Relaxed structures from a DFT study of these cases:
- a 2-atom Ag cluster on Ag(111)
- a single Ag adatom on Ag(111)
- a 3-atom Ag cluster on Ag(111)
- a 4-atom Ag cluster on Ag(111)
- a 5-atom Ag cluster on Ag(111)
- a 6-atom Ag cluster on Ag(111)

They can include metastable forms and reference structures, such as a clean host or a free molecule. Learned potentials proposed many of the starting structures, and made any amorphous part.

A slab (Ag69), relaxed in r2SCAN+rVV10 with the first 32 atoms held:
69
Lattice="11.5315 0 0 5.7657 9.9866 0 0 0 25.6" pbc="T T F"
Ag 1.441 0.832 2
Ag 4.324 0.832 2
Ag 7.207 0.832 2
Ag 10.09 0.832 2
Ag 2.883 3.329 2
Ag 5.766 3.329 2
Ag 8.649 3.329 2
Ag 11.532 3.329 2
Ag 4.324 5.826 2
Ag 7.207 5.826 2
Ag 10.09 5.826 2
Ag 12.973 5.826 2
Ag 5.766 8.322 2
Ag 8.649 8.322 2
Ag 11.532 8.322 2
Ag 14.414 8.322 2
Ag 2.883 1.664 4.354
Ag 5.766 1.664 4.354
Ag 8.649 1.664 4.354
Ag 11.532 1.664 4.354
Ag 4.324 4.161 4.354
Ag 7.207 4.161 4.354
Ag 10.09 4.161 4.354
Ag 12.973 4.161 4.354
Ag 5.766 6.658 4.354
Ag 8.649 6.658 4.354
Ag 11.532 6.658 4.354
Ag 14.414 6.658 4.354
Ag 7.207 9.154 4.354
Ag 10.09 9.154 4.354
Ag 12.973 9.154 4.354
Ag 15.856 9.154 4.354
Ag 10.099 2.501 6.647
Ag 8.646 5.018 6.642
Ag 5.786 9.972 6.642
Ag 2.876 0.004 6.684
Ag 4.327 2.499 6.685
Ag 7.193 2.482 6.655
Ag 12.968 2.494 6.678
Ag 5.772 4.982 6.689
Ag 11.527 4.99 6.678
Ag 14.408 4.99 6.685
Ag 7.195 7.483 6.701
Ag 10.09 7.482 6.684
Ag 12.976 7.49 6.685
Ag 15.849 7.5 6.689
Ag 11.523 9.981 6.672
Ag 14.395 9.981 6.655
Ag 10.105 0.794 8.872
Ag 8.623 3.362 8.872
Ag 4.315 0.829 9.022
Ag 7.161 0.805 9.022
Ag 2.885 3.326 9.021
Ag 11.57 3.35 9.024
Ag 4.324 5.825 9.007
Ag 12.972 5.828 9.021
Ag 8.644 8.319 9.012
Ag 11.524 8.315 9.022
Ag 1.454 0.825 9.052
Ag 5.747 3.327 9.06
Ag 7.207 5.818 9.061
Ag 10.09 5.84 9.052
Ag 5.759 8.326 9.062
Ag 14.403 8.306 9.06
Ag 8.828 0.129 11.201
Ag 11.33 1.57 11.194
Ag 7.41 2.585 11.201
Ag 9.909 4.031 11.194
Ag 9.375 2.082 13.048

A slab (Ag69), relaxed in RPBE with the first 32 atoms held:
69
Lattice="11.9102 0 0 5.9551 10.3145 0 0 0 26.4407" pbc="T T F"
Ag 1.488 0.859 2.066
Ag 4.466 0.859 2.066
Ag 7.444 0.859 2.066
Ag 10.421 0.859 2.066
Ag 2.978 3.438 2.066
Ag 5.955 3.438 2.066
Ag 8.933 3.438 2.066
Ag 11.911 3.438 2.066
Ag 4.466 6.017 2.066
Ag 7.444 6.017 2.066
Ag 10.421 6.017 2.066
Ag 13.399 6.017 2.066
Ag 5.955 8.595 2.066
Ag 8.933 8.595 2.066
Ag 11.911 8.595 2.066
Ag 14.887 8.595 2.066
Ag 2.978 1.719 4.497
Ag 5.955 1.719 4.497
Ag 8.933 1.719 4.497
Ag 11.911 1.719 4.497
Ag 4.466 4.298 4.497
Ag 7.444 4.298 4.497
Ag 10.421 4.298 4.497
Ag 13.399 4.298 4.497
Ag 5.955 6.877 4.497
Ag 8.933 6.877 4.497
Ag 11.911 6.877 4.497
Ag 14.887 6.877 4.497
Ag 7.444 9.455 4.497
Ag 10.421 9.455 4.497
Ag 13.399 9.455 4.497
Ag 16.377 9.455 4.497
Ag 5.955 0.002 6.89
Ag 8.928 0.003 6.888
Ag 1.491 2.569 6.876
Ag 4.468 2.577 6.89
Ag 7.432 2.572 6.873
Ag 10.426 2.573 6.877
Ag 2.975 5.154 6.895
Ag 5.955 5.152 6.888
Ag 8.93 5.163 6.877
Ag 11.91 5.157 6.877
Ag 4.467 7.736 6.908
Ag 7.442 7.737 6.887
Ag 10.415 7.742 6.876
Ag 13.395 7.736 6.895
Ag 5.955 10.312 6.887
Ag 8.923 10.309 6.886
Ag 8.917 3.429 9.212
Ag 1.509 0.848 9.32
Ag 7.405 0.837 9.327
Ag 10.416 0.795 9.282
Ag 4.456 0.853 9.293
Ag 2.977 3.428 9.312
Ag 5.916 3.415 9.326
Ag 11.964 3.47 9.267
Ag 4.457 6.009 9.318
Ag 7.385 6.043 9.282
Ag 10.476 6.047 9.267
Ag 13.417 6.027 9.314
Ag 5.96 8.598 9.341
Ag 8.933 8.618 9.321
Ag 11.902 8.6 9.312
Ag 14.876 8.591 9.319
Ag 11.851 1.784 11.545
Ag 8.958 6.791 11.545
Ag 8.947 1.778 11.575
Ag 7.502 4.279 11.575
Ag 10.414 4.293 11.608

A slab (Ag69), relaxed in PBEsol with the first 32 atoms held:
69
Lattice="11.467 0 0 5.7335 9.9307 0 0 0 25.4569" pbc="T T F"
Ag 1.433 0.827 1.989
Ag 4.3 0.827 1.989
Ag 7.167 0.827 1.989
Ag 10.034 0.827 1.989
Ag 2.867 3.31 1.989
Ag 5.734 3.31 1.989
Ag 8.601 3.31 1.989
Ag 11.467 3.31 1.989
Ag 4.3 5.793 1.989
Ag 7.167 5.793 1.989
Ag 10.034 5.793 1.989
Ag 12.901 5.793 1.989
Ag 5.734 8.275 1.989
Ag 8.601 8.275 1.989
Ag 11.467 8.275 1.989
Ag 14.333 8.275 1.989
Ag 2.867 1.655 4.33
Ag 5.734 1.655 4.33
Ag 8.601 1.655 4.33
Ag 11.467 1.655 4.33
Ag 4.3 4.138 4.33
Ag 7.167 4.138 4.33
Ag 10.034 4.138 4.33
Ag 12.901 4.138 4.33
Ag 5.734 6.621 4.33
Ag 8.601 6.621 4.33
Ag 11.467 6.621 4.33
Ag 14.333 6.621 4.33
Ag 7.167 9.103 4.33
Ag 10.034 9.103 4.33
Ag 12.9 9.103 4.33
Ag 15.767 9.103 4.33
Ag 0 -0.001 6.64
Ag 5.735 0.002 6.641
Ag 8.598 0.005 6.641
Ag 1.435 2.474 6.629
Ag 4.303 2.482 6.641
Ag 7.159 2.478 6.627
Ag 10.038 2.479 6.631
Ag 2.865 4.962 6.644
Ag 5.736 4.96 6.641
Ag 8.599 4.971 6.631
Ag 11.467 4.965 6.631
Ag 7.167 7.448 6.64
Ag 12.897 7.448 6.644
Ag 10.028 7.453 6.629
Ag 8.591 9.925 6.64
Ag 4.302 7.449 6.657
Ag 4.291 0.822 8.946
Ag 10.03 0.769 8.948
Ag 8.586 3.302 8.883
Ag 11.52 3.342 8.934
Ag 7.114 5.819 8.948
Ag 10.088 5.823 8.934
Ag 1.451 0.819 8.981
Ag 7.132 0.807 8.987
Ag 2.868 3.302 8.965
Ag 5.699 3.289 8.987
Ag 4.293 5.787 8.97
Ag 12.92 5.804 8.966
Ag 5.74 8.279 8.989
Ag 8.602 8.295 8.982
Ag 11.461 8.281 8.965
Ag 14.325 8.272 8.97
Ag 11.404 1.722 11.126
Ag 8.626 6.532 11.126
Ag 8.616 1.715 11.154
Ag 7.227 4.12 11.154
Ag 10.024 4.132 11.184

A slab (Ag69), relaxed in RPBE with the first 32 atoms held:
69
Lattice="11.9102 0 0 5.9551 10.3145 0 0 0 26.4407" pbc="T T F"
Ag 1.488 0.859 2.066
Ag 4.466 0.859 2.066
Ag 7.444 0.859 2.066
Ag 10.421 0.859 2.066
Ag 2.978 3.438 2.066
Ag 5.955 3.438 2.066
Ag 8.933 3.438 2.066
Ag 11.911 3.438 2.066
Ag 4.466 6.017 2.066
Ag 7.444 6.017 2.066
Ag 10.421 6.017 2.066
Ag 13.399 6.017 2.066
Ag 5.955 8.595 2.066
Ag 8.933 8.595 2.066
Ag 11.911 8.595 2.066
Ag 14.887 8.595 2.066
Ag 2.978 1.719 4.497
Ag 5.955 1.719 4.497
Ag 8.933 1.719 4.497
Ag 11.911 1.719 4.497
Ag 4.466 4.298 4.497
Ag 7.444 4.298 4.497
Ag 10.421 4.298 4.497
Ag 13.399 4.298 4.497
Ag 5.955 6.877 4.497
Ag 8.933 6.877 4.497
Ag 11.911 6.877 4.497
Ag 14.887 6.877 4.497
Ag 7.444 9.455 4.497
Ag 10.421 9.455 4.497
Ag 13.399 9.455 4.497
Ag 16.377 9.455 4.497
Ag 2.964 0.011 6.898
Ag 5.958 0.002 6.892
Ag 8.92 0.004 6.881
Ag 4.478 2.584 6.897
Ag 7.441 2.565 6.881
Ag 10.425 2.58 6.883
Ag 13.387 2.58 6.898
Ag 5.965 5.14 6.901
Ag 11.906 5.146 6.898
Ag 8.935 5.174 6.86
Ag 14.882 5.154 6.89
Ag 7.434 7.73 6.905
Ag 10.424 7.718 6.898
Ag 13.41 7.743 6.897
Ag 16.367 7.753 6.901
Ag 5.971 10.308 6.86
Ag 10.449 0.807 9.198
Ag 8.901 3.488 9.198
Ag 7.408 0.839 9.345
Ag 4.454 0.857 9.296
Ag 2.987 3.44 9.292
Ag 11.943 3.457 9.349
Ag 4.467 6.017 9.281
Ag 7.442 6.02 9.333
Ag 13.405 6.024 9.292
Ag 5.957 8.592 9.333
Ag 8.932 8.595 9.287
Ag 11.902 8.586 9.296
Ag 1.489 0.863 9.362
Ag 5.955 3.43 9.365
Ag 10.425 6.015 9.362
Ag 14.88 8.599 9.366
Ag 9.119 0.147 11.615
Ag 11.69 1.629 11.61
Ag 7.665 2.666 11.615
Ag 10.234 4.151 11.61
Ag 9.681 2.151 13.557

A slab (Ag69), relaxed in PBEsol with the first 32 atoms held:
69
Lattice="11.467 0 0 5.7335 9.9307 0 0 0 25.4569" pbc="T T F"
Ag 1.433 0.827 1.989
Ag 4.3 0.827 1.989
Ag 7.167 0.827 1.989
Ag 10.034 0.827 1.989
Ag 2.867 3.31 1.989
Ag 5.734 3.31 1.989
Ag 8.601 3.31 1.989
Ag 11.467 3.31 1.989
Ag 4.3 5.793 1.989
Ag 7.167 5.793 1.989
Ag 10.034 5.793 1.989
Ag 12.901 5.793 1.989
Ag 5.734 8.275 1.989
Ag 8.601 8.275 1.989
Ag 11.467 8.275 1.989
Ag 14.333 8.275 1.989
Ag 2.867 1.655 4.33
Ag 5.734 1.655 4.33
Ag 8.601 1.655 4.33
Ag 11.467 1.655 4.33
Ag 4.3 4.138 4.33
Ag 7.167 4.138 4.33
Ag 10.034 4.138 4.33
Ag 12.901 4.138 4.33
Ag 5.734 6.621 4.33
Ag 8.601 6.621 4.33
Ag 11.467 6.621 4.33
Ag 14.333 6.621 4.33
Ag 7.167 9.103 4.33
Ag 10.034 9.103 4.33
Ag 12.9 9.103 4.33
Ag 15.767 9.103 4.33
Ag 2.86 0.006 6.649
Ag 4.306 2.486 6.649
Ag 7.155 2.469 6.623
Ag 10.043 2.488 6.614
Ag 12.897 2.481 6.644
Ag 8.601 4.989 6.608
Ag 11.464 4.963 6.644
Ag 14.329 4.962 6.648
Ag 10.036 7.439 6.649
Ag 12.907 7.451 6.65
Ag 5.755 9.919 6.608
Ag 11.461 9.927 6.637
Ag 14.316 9.927 6.623
Ag 5.741 4.954 6.653
Ag 7.156 7.441 6.662
Ag 15.761 7.46 6.654
Ag 10.05 0.79 8.829
Ag 8.576 3.344 8.829
Ag 4.302 5.794 8.949
Ag 1.445 0.823 9.007
Ag 4.291 0.825 8.965
Ag 7.123 0.802 8.98
Ag 2.871 3.309 8.965
Ag 5.72 3.308 9.014
Ag 11.507 3.333 8.981
Ag 7.169 5.787 9.002
Ag 10.035 5.805 9.007
Ag 12.902 5.797 8.965
Ag 5.73 8.28 9.003
Ag 8.597 8.274 8.953
Ag 11.461 8.269 8.966
Ag 14.325 8.264 9.014
Ag 8.783 0.141 11.148
Ag 11.257 1.566 11.139
Ag 7.381 2.569 11.148
Ag 9.853 3.999 11.139
Ag 9.325 2.072 12.999

A slab (Ag70), relaxed in r2SCAN+rVV10 with the first 32 atoms held:
70
Lattice="11.5315 0 0 5.7657 9.9866 0 0 0 25.6" pbc="T T F"
Ag 1.441 0.832 2
Ag 4.324 0.832 2
Ag 7.207 0.832 2
Ag 10.09 0.832 2
Ag 2.883 3.329 2
Ag 5.766 3.329 2
Ag 8.649 3.329 2
Ag 11.532 3.329 2
Ag 4.324 5.826 2
Ag 7.207 5.826 2
Ag 10.09 5.826 2
Ag 12.973 5.826 2
Ag 5.766 8.322 2
Ag 8.649 8.322 2
Ag 11.532 8.322 2
Ag 14.414 8.322 2
Ag 2.883 1.664 4.354
Ag 5.766 1.664 4.354
Ag 8.649 1.664 4.354
Ag 11.532 1.664 4.354
Ag 4.324 4.161 4.354
Ag 7.207 4.161 4.354
Ag 10.09 4.161 4.354
Ag 12.973 4.161 4.354
Ag 5.766 6.658 4.354
Ag 8.649 6.658 4.354
Ag 11.532 6.658 4.354
Ag 14.414 6.658 4.354
Ag 7.207 9.154 4.354
Ag 10.09 9.154 4.354
Ag 12.973 9.154 4.354
Ag 15.856 9.154 4.354
Ag 2.885 0.001 6.688
Ag 5.769 0.007 6.674
Ag 8.643 0.007 6.674
Ag 11.526 0.001 6.688
Ag 1.44 2.496 6.669
Ag 4.332 2.495 6.674
Ag 7.206 2.496 6.685
Ag 10.079 2.495 6.674
Ag 2.89 4.987 6.661
Ag 5.77 4.985 6.674
Ag 8.642 4.984 6.674
Ag 11.521 4.987 6.661
Ag 4.323 7.489 6.67
Ag 7.206 7.484 6.688
Ag 10.089 7.489 6.67
Ag 12.972 7.499 6.662
Ag 12.97 5.824 8.923
Ag 1.438 0.814 9.03
Ag 7.205 0.852 9.041
Ag 2.881 3.269 8.991
Ag 5.782 3.316 9.041
Ag 8.628 3.317 9.04
Ag 11.528 3.27 8.991
Ag 4.371 5.851 8.992
Ag 10.037 5.852 8.991
Ag 5.776 8.328 9.03
Ag 8.631 8.328 9.03
Ag 11.479 8.35 8.991
Ag 14.46 8.349 8.992
Ag 4.331 0.836 9.053
Ag 10.077 0.836 9.051
Ag 7.204 5.812 9.051
Ag 4.24 4.206 11.193
Ag 10.169 4.206 11.193
Ag 12.97 9.059 11.193
Ag 12.97 4.196 11.251
Ag 11.561 6.638 11.251
Ag 14.38 6.637 11.253

A slab (Ag70), relaxed in r2SCAN+rVV10 with the first 32 atoms held:
70
Lattice="11.5315 0 0 5.7657 9.9866 0 0 0 25.6" pbc="T T F"
Ag 1.441 0.832 2
Ag 4.324 0.832 2
Ag 7.207 0.832 2
Ag 10.09 0.832 2
Ag 2.883 3.329 2
Ag 5.766 3.329 2
Ag 8.649 3.329 2
Ag 11.532 3.329 2
Ag 4.324 5.826 2
Ag 7.207 5.826 2
Ag 10.09 5.826 2
Ag 12.973 5.826 2
Ag 5.766 8.322 2
Ag 8.649 8.322 2
Ag 11.532 8.322 2
Ag 14.414 8.322 2
Ag 2.883 1.664 4.354
Ag 5.766 1.664 4.354
Ag 8.649 1.664 4.354
Ag 11.532 1.664 4.354
Ag 4.324 4.161 4.354
Ag 7.207 4.161 4.354
Ag 10.09 4.161 4.354
Ag 12.973 4.161 4.354
Ag 5.766 6.658 4.354
Ag 8.649 6.658 4.354
Ag 11.532 6.658 4.354
Ag 14.414 6.658 4.354
Ag 7.207 9.154 4.354
Ag 10.09 9.154 4.354
Ag 12.973 9.154 4.354
Ag 15.856 9.154 4.354
Ag 5.765 0 6.684
Ag 11.526 0 6.682
Ag 4.315 2.494 6.667
Ag 7.202 2.49 6.66
Ag 10.101 2.49 6.661
Ag 12.973 2.501 6.677
Ag 5.758 4.99 6.667
Ag 8.654 4.992 6.664
Ag 11.534 4.992 6.679
Ag 14.409 4.991 6.677
Ag 4.324 7.49 6.688
Ag 7.205 7.501 6.66
Ag 10.086 7.491 6.671
Ag 12.974 7.486 6.708
Ag 8.644 9.982 6.676
Ag 14.415 9.984 6.68
Ag 8.647 3.31 8.934
Ag 7.205 5.838 8.93
Ag 1.442 0.835 9.009
Ag 4.308 0.83 9.024
Ag 7.183 0.783 9.024
Ag 10.108 0.811 9.039
Ag 2.862 3.311 9.034
Ag 5.763 3.266 8.988
Ag 11.555 3.313 9.037
Ag 4.269 5.849 8.999
Ag 10.145 5.86 9
Ag 11.521 8.321 9.035
Ag 5.768 8.353 9.044
Ag 8.648 8.356 9.037
Ag 12.971 5.812 9.059
Ag 14.415 8.332 9.061
Ag 8.607 1.739 11.194
Ag 4.396 4.167 11.195
Ag 10.005 4.171 11.21
Ag 5.808 6.59 11.215
Ag 8.611 6.609 11.217
Ag 7.197 4.151 11.305

A slab (Ag70), relaxed in r2SCAN+rVV10 with the first 32 atoms held:
70
Lattice="11.5315 0 0 5.7657 9.9866 0 0 0 25.6" pbc="T T F"
Ag 1.441 0.832 2
Ag 4.324 0.832 2
Ag 7.207 0.832 2
Ag 10.09 0.832 2
Ag 2.883 3.329 2
Ag 5.766 3.329 2
Ag 8.649 3.329 2
Ag 11.532 3.329 2
Ag 4.324 5.826 2
Ag 7.207 5.826 2
Ag 10.09 5.826 2
Ag 12.973 5.826 2
Ag 5.766 8.322 2
Ag 8.649 8.322 2
Ag 11.532 8.322 2
Ag 14.414 8.322 2
Ag 2.883 1.664 4.354
Ag 5.766 1.664 4.354
Ag 8.649 1.664 4.354
Ag 11.532 1.664 4.354
Ag 4.324 4.161 4.354
Ag 7.207 4.161 4.354
Ag 10.09 4.161 4.354
Ag 12.973 4.161 4.354
Ag 5.766 6.658 4.354
Ag 8.649 6.658 4.354
Ag 11.532 6.658 4.354
Ag 14.414 6.658 4.354
Ag 7.207 9.154 4.354
Ag 10.09 9.154 4.354
Ag 12.973 9.154 4.354
Ag 15.856 9.154 4.354
Ag 7.231 2.51 6.621
Ag 5.762 0.001 6.67
Ag 1.452 2.499 6.676
Ag 4.324 2.493 6.67
Ag 10.103 2.492 6.681
Ag 2.888 4.989 6.691
Ag 5.758 5.023 6.653
Ag 8.651 5.006 6.681
Ag 11.535 4.995 6.699
Ag 7.199 7.491 6.68
Ag 10.098 7.498 6.676
Ag 12.972 7.496 6.691
Ag 15.831 7.475 6.711
Ag 5.763 9.979 6.68
Ag 8.644 9.984 6.658
Ag 14.437 9.964 6.653
Ag 7.265 0.873 8.881
Ag 5.831 3.359 8.881
Ag 1.392 0.799 8.999
Ag 4.322 0.831 8.986
Ag 2.861 3.345 9.035
Ag 11.556 3.325 9.034
Ag 8.722 3.371 9.008
Ag 10.099 5.849 9.035
Ag 12.986 5.833 9.035
Ag 5.73 8.301 9.018
Ag 8.595 8.296 8.999
Ag 11.536 8.294 9.035
Ag 10.083 0.832 9.052
Ag 4.324 5.804 9.11
Ag 7.204 5.82 9.051
Ag 14.396 8.332 9.11
Ag 7.214 2.5 11.145
Ag 2.785 1.584 11.218
Ag 4.579 3.756 11.234
Ag 9.974 9.107 11.218
Ag 12.753 9.576 11.233
Ag 5.192 1.331 12.482

A slab (Ag70), relaxed in r2SCAN+rVV10 with the first 32 atoms held:
70
Lattice="11.5315 0 0 5.7657 9.9866 0 0 0 25.6" pbc="T T F"
Ag 1.441 0.832 2
Ag 4.324 0.832 2
Ag 7.207 0.832 2
Ag 10.09 0.832 2
Ag 2.883 3.329 2
Ag 5.766 3.329 2
Ag 8.649 3.329 2
Ag 11.532 3.329 2
Ag 4.324 5.826 2
Ag 7.207 5.826 2
Ag 10.09 5.826 2
Ag 12.973 5.826 2
Ag 5.766 8.322 2
Ag 8.649 8.322 2
Ag 11.532 8.322 2
Ag 14.414 8.322 2
Ag 2.883 1.664 4.354
Ag 5.766 1.664 4.354
Ag 8.649 1.664 4.354
Ag 11.532 1.664 4.354
Ag 4.324 4.161 4.354
Ag 7.207 4.161 4.354
Ag 10.09 4.161 4.354
Ag 12.973 4.161 4.354
Ag 5.766 6.658 4.354
Ag 8.649 6.658 4.354
Ag 11.532 6.658 4.354
Ag 14.414 6.658 4.354
Ag 7.207 9.154 4.354
Ag 10.09 9.154 4.354
Ag 12.973 9.154 4.354
Ag 15.856 9.154 4.354
Ag 5.774 5.019 6.64
Ag 8.649 5.019 6.64
Ag 2.887 0.009 6.683
Ag 11.536 0.009 6.683
Ag 4.315 2.491 6.666
Ag 7.211 2.48 6.656
Ag 10.108 2.491 6.667
Ag 12.977 2.514 6.716
Ag 2.899 4.981 6.705
Ag 11.525 4.98 6.705
Ag 4.33 7.489 6.685
Ag 7.212 7.517 6.68
Ag 10.094 7.489 6.685
Ag 12.977 7.479 6.666
Ag 11.531 9.983 6.677
Ag 14.423 9.983 6.677
Ag 5.768 3.39 8.887
Ag 8.655 3.39 8.888
Ag 1.448 0.839 9.04
Ag 4.304 0.823 9.033
Ag 7.213 0.83 8.997
Ag 10.122 0.824 9.034
Ag 12.98 5.783 9.016
Ag 7.213 5.906 8.997
Ag 5.76 8.34 9.041
Ag 8.668 8.34 9.041
Ag 11.543 8.259 9.004
Ag 14.416 8.259 9.004
Ag 2.903 3.316 9.113
Ag 11.524 3.316 9.114
Ag 4.341 5.822 9.06
Ag 10.088 5.821 9.057
Ag 7.21 4.175 11.136
Ag 4.797 2.513 11.243
Ag 9.626 2.513 11.243
Ag 11.548 9.854 11.226
Ag 14.406 9.854 11.225
Ag 7.212 1.835 12.468

A slab (Ag70), relaxed in RPBE with the first 32 atoms held:
70
Lattice="11.9102 0 0 5.9551 10.3145 0 0 0 26.4407" pbc="T T F"
Ag 1.488 0.859 2.066
Ag 4.466 0.859 2.066
Ag 7.444 0.859 2.066
Ag 10.421 0.859 2.066
Ag 2.978 3.438 2.066
Ag 5.955 3.438 2.066
Ag 8.933 3.438 2.066
Ag 11.911 3.438 2.066
Ag 4.466 6.017 2.066
Ag 7.444 6.017 2.066
Ag 10.421 6.017 2.066
Ag 13.399 6.017 2.066
Ag 5.955 8.595 2.066
Ag 8.933 8.595 2.066
Ag 11.911 8.595 2.066
Ag 14.887 8.595 2.066
Ag 2.978 1.719 4.497
Ag 5.955 1.719 4.497
Ag 8.933 1.719 4.497
Ag 11.911 1.719 4.497
Ag 4.466 4.298 4.497
Ag 7.444 4.298 4.497
Ag 10.421 4.298 4.497
Ag 13.399 4.298 4.497
Ag 5.955 6.877 4.497
Ag 8.933 6.877 4.497
Ag 11.911 6.877 4.497
Ag 14.887 6.877 4.497
Ag 7.444 9.455 4.497
Ag 10.421 9.455 4.497
Ag 13.399 9.455 4.497
Ag 16.377 9.455 4.497
Ag 2.98 0.001 6.9
Ag 5.958 0.007 6.885
Ag 8.927 0.008 6.886
Ag 11.904 0.001 6.9
Ag 1.487 2.578 6.881
Ag 4.475 2.577 6.885
Ag 7.443 2.578 6.897
Ag 10.411 2.577 6.885
Ag 5.959 5.148 6.886
Ag 8.926 5.148 6.885
Ag 2.985 5.151 6.872
Ag 11.899 5.151 6.872
Ag 4.465 7.735 6.881
Ag 7.442 7.73 6.9
Ag 10.42 7.735 6.881
Ag 13.398 7.745 6.873
Ag 13.396 6.015 9.207
Ag 1.485 0.841 9.317
Ag 4.473 0.863 9.341
Ag 7.441 0.88 9.329
Ag 10.408 0.864 9.339
Ag 2.975 3.376 9.277
Ag 5.971 3.425 9.329
Ag 8.911 3.426 9.328
Ag 11.906 3.377 9.277
Ag 4.514 6.043 9.278
Ag 7.441 6.003 9.339
Ag 10.367 6.044 9.277
Ag 5.966 8.601 9.317
Ag 8.914 8.601 9.317
Ag 11.856 8.624 9.278
Ag 14.935 8.624 9.278
Ag 4.379 4.344 11.551
Ag 10.503 4.345 11.551
Ag 13.396 4.334 11.612
Ag 11.941 6.856 11.612
Ag 14.852 6.855 11.613
Ag 13.396 9.356 11.552

A slab (Ag70), relaxed in PBEsol with the first 32 atoms held:
70
Lattice="11.467 0 0 5.7335 9.9307 0 0 0 25.4569" pbc="T T F"
Ag 1.433 0.827 1.989
Ag 4.3 0.827 1.989
Ag 7.167 0.827 1.989
Ag 10.034 0.827 1.989
Ag 2.867 3.31 1.989
Ag 5.734 3.31 1.989
Ag 8.601 3.31 1.989
Ag 11.467 3.31 1.989
Ag 4.3 5.793 1.989
Ag 7.167 5.793 1.989
Ag 10.034 5.793 1.989
Ag 12.901 5.793 1.989
Ag 5.734 8.275 1.989
Ag 8.601 8.275 1.989
Ag 11.467 8.275 1.989
Ag 14.333 8.275 1.989
Ag 2.867 1.655 4.33
Ag 5.734 1.655 4.33
Ag 8.601 1.655 4.33
Ag 11.467 1.655 4.33
Ag 4.3 4.138 4.33
Ag 7.167 4.138 4.33
Ag 10.034 4.138 4.33
Ag 12.901 4.138 4.33
Ag 5.734 6.621 4.33
Ag 8.601 6.621 4.33
Ag 11.467 6.621 4.33
Ag 14.333 6.621 4.33
Ag 7.167 9.103 4.33
Ag 10.034 9.103 4.33
Ag 12.9 9.103 4.33
Ag 15.767 9.103 4.33
Ag 2.871 0.002 6.649
Ag 5.738 0.006 6.638
Ag 8.595 0.006 6.638
Ag 11.463 0.002 6.649
Ag 4.308 2.483 6.638
Ag 10.025 2.483 6.638
Ag 12.9 2.484 6.634
Ag 2.874 4.96 6.627
Ag 5.737 4.958 6.638
Ag 8.596 4.958 6.638
Ag 11.459 4.96 6.626
Ag 7.167 7.443 6.649
Ag 10.035 7.447 6.635
Ag 15.765 7.447 6.635
Ag 12.9 7.457 6.627
Ag 7.167 2.482 6.652
Ag 2.866 3.254 8.943
Ag 11.466 3.254 8.943
Ag 4.347 5.82 8.943
Ag 9.985 5.82 8.943
Ag 12.9 5.792 8.878
Ag 11.418 8.303 8.943
Ag 14.381 8.303 8.943
Ag 1.433 0.81 8.967
Ag 4.309 0.832 8.989
Ag 7.166 0.845 8.989
Ag 10.024 0.832 8.989
Ag 5.748 3.301 8.989
Ag 8.584 3.301 8.989
Ag 7.166 5.781 8.989
Ag 5.747 8.283 8.967
Ag 8.585 8.283 8.967
Ag 4.211 4.188 11.131
Ag 10.121 4.188 11.131
Ag 12.9 9.001 11.131
Ag 12.9 4.178 11.189
Ag 11.502 6.599 11.189
Ag 14.298 6.599 11.189

A slab (Ag70), relaxed in RPBE with the first 32 atoms held:
70
Lattice="11.9102 0 0 5.9551 10.3145 0 0 0 26.4407" pbc="T T F"
Ag 1.488 0.859 2.066
Ag 4.466 0.859 2.066
Ag 7.444 0.859 2.066
Ag 10.421 0.859 2.066
Ag 2.978 3.438 2.066
Ag 5.955 3.438 2.066
Ag 8.933 3.438 2.066
Ag 11.911 3.438 2.066
Ag 4.466 6.017 2.066
Ag 7.444 6.017 2.066
Ag 10.421 6.017 2.066
Ag 13.399 6.017 2.066
Ag 5.955 8.595 2.066
Ag 8.933 8.595 2.066
Ag 11.911 8.595 2.066
Ag 14.887 8.595 2.066
Ag 2.978 1.719 4.497
Ag 5.955 1.719 4.497
Ag 8.933 1.719 4.497
Ag 11.911 1.719 4.497
Ag 4.466 4.298 4.497
Ag 7.444 4.298 4.497
Ag 10.421 4.298 4.497
Ag 13.399 4.298 4.497
Ag 5.955 6.877 4.497
Ag 8.933 6.877 4.497
Ag 11.911 6.877 4.497
Ag 14.887 6.877 4.497
Ag 7.444 9.455 4.497
Ag 10.421 9.455 4.497
Ag 13.399 9.455 4.497
Ag 16.377 9.455 4.497
Ag 7.461 2.588 6.84
Ag 5.95 0.002 6.892
Ag 1.503 2.581 6.89
Ag 4.466 2.573 6.892
Ag 10.428 2.575 6.891
Ag 2.983 5.146 6.905
Ag 5.945 5.182 6.864
Ag 8.933 5.164 6.891
Ag 11.912 5.159 6.905
Ag 7.44 7.738 6.892
Ag 10.431 7.747 6.891
Ag 13.392 7.745 6.905
Ag 16.346 7.718 6.924
Ag 5.955 10.31 6.892
Ag 8.926 10.31 6.869
Ag 14.904 10.293 6.864
Ag 7.508 0.9 9.183
Ag 6.022 3.473 9.183
Ag 1.445 0.834 9.3
Ag 4.446 0.848 9.28
Ag 10.42 0.858 9.324
Ag 11.929 3.434 9.308
Ag 2.958 3.451 9.347
Ag 8.992 3.472 9.307
Ag 7.442 6.016 9.324
Ag 10.428 6.035 9.308
Ag 13.408 6.022 9.306
Ag 5.918 8.574 9.291
Ag 8.889 8.57 9.3
Ag 11.913 8.572 9.346
Ag 4.464 5.985 9.404
Ag 14.86 8.609 9.404
Ag 7.424 2.567 11.537
Ag 2.894 1.633 11.617
Ag 4.733 3.862 11.632
Ag 10.307 9.424 11.617
Ag 13.157 9.902 11.632
Ag 5.359 1.373 12.992
